Relaxed structures: Pm-3m BaMoO3(100) on Fm-3m MgO(100)

1 cell of BaMoO3(100) on 2 of MgO(100), with [001] along [001]; the film is strained by +3.8% and +3.8% in the plane and −2.2% along its normal. The learned potential PET-MAD placed the film on the substrate, for up to three pairs of terminations. DFT then relaxed up to 6 Å on each side of the interface, with the rest of the substrate held and the rest of the film rigid, and the same atoms of each slab alone.

The interface (3 Ba, 18 Mg, 3 Mo and 27 O atoms), relaxed in r2SCAN+rVV10:
51
Lattice="2.9591 2.9591 0 -2.9591 2.9591 0 0 0 43.2" pbc="T T F"
O 1.477 1.479 7.213
Mg -0.003 2.959 7.229
Mg 2.956 2.959 7.229
O 1.477 4.438 7.213
Mg 1.477 1.479 9.317
O -0.003 2.958 9.336
O 2.956 2.959 9.336
Mg 1.477 4.439 9.317
O 1.478 1.479 11.429
Mg -0.002 2.959 11.412
Mg 2.957 2.959 11.412
O 1.478 4.438 11.429
O 0 0 13.511
Mg -1.48 1.48 13.511
Mg 1.48 1.48 13.511
O 0 2.959 13.511
Mg 0 0 15.604
O -1.48 1.48 15.604
O 1.48 1.48 15.604
Mg 0 2.959 15.604
O 0 0 17.696
Mg -1.48 1.48 17.696
Mg 1.48 1.48 17.696
O 0 2.959 17.696
Mg 0 0 19.797
O -1.479 1.48 19.794
O 1.48 1.48 19.797
Mg 0 2.959 19.797
O 0 0 21.901
Mg -1.479 1.48 21.908
Mg 1.48 1.48 21.877
O 0 2.959 21.901
O -1.479 1.48 23.92
Mg 0 0 24.031
Mg 0 2.959 24.031
O 1.48 1.48 24.096
Mo 1.48 1.48 26.224
O -2.958 2.959 26.194
O 0.001 2.959 26.194
Ba -1.479 1.48 28.072
O -1.478 4.439 28.216
O -2.958 2.959 30.167
O 0.001 2.959 30.167
Mo -1.478 4.439 30.169
O -1.476 4.439 32.123
Ba 1.478 4.438 32.077
Mo 1.48 1.481 34.112
O -2.958 2.959 34.118
O 0.003 2.959 34.118
Ba -1.477 1.481 35.892
O -1.478 4.435 36.053

The strained slab of Pm-3m BaMoO3(100) alone (3 Ba, 3 Mo and 9 O atoms), relaxed in r2SCAN+rVV10:
15
Lattice="2.9591 2.9591 0 -2.9591 2.9591 0 0 0 23.04" pbc="T T F"
O -2.951 2.957 6.62
O 0.008 2.957 6.62
Mo -1.472 4.437 6.665
Ba -1.472 1.484 8.439
O -1.471 4.436 8.597
O -2.952 2.959 10.56
O 0.009 2.958 10.56
Mo -1.472 4.44 10.565
Ba -1.474 1.479 12.462
O -1.47 4.439 12.507
O -2.951 2.959 14.503
O 0.009 2.959 14.503
Mo -1.473 4.44 14.497
Ba -1.471 1.481 16.276
O -1.472 4.435 16.437
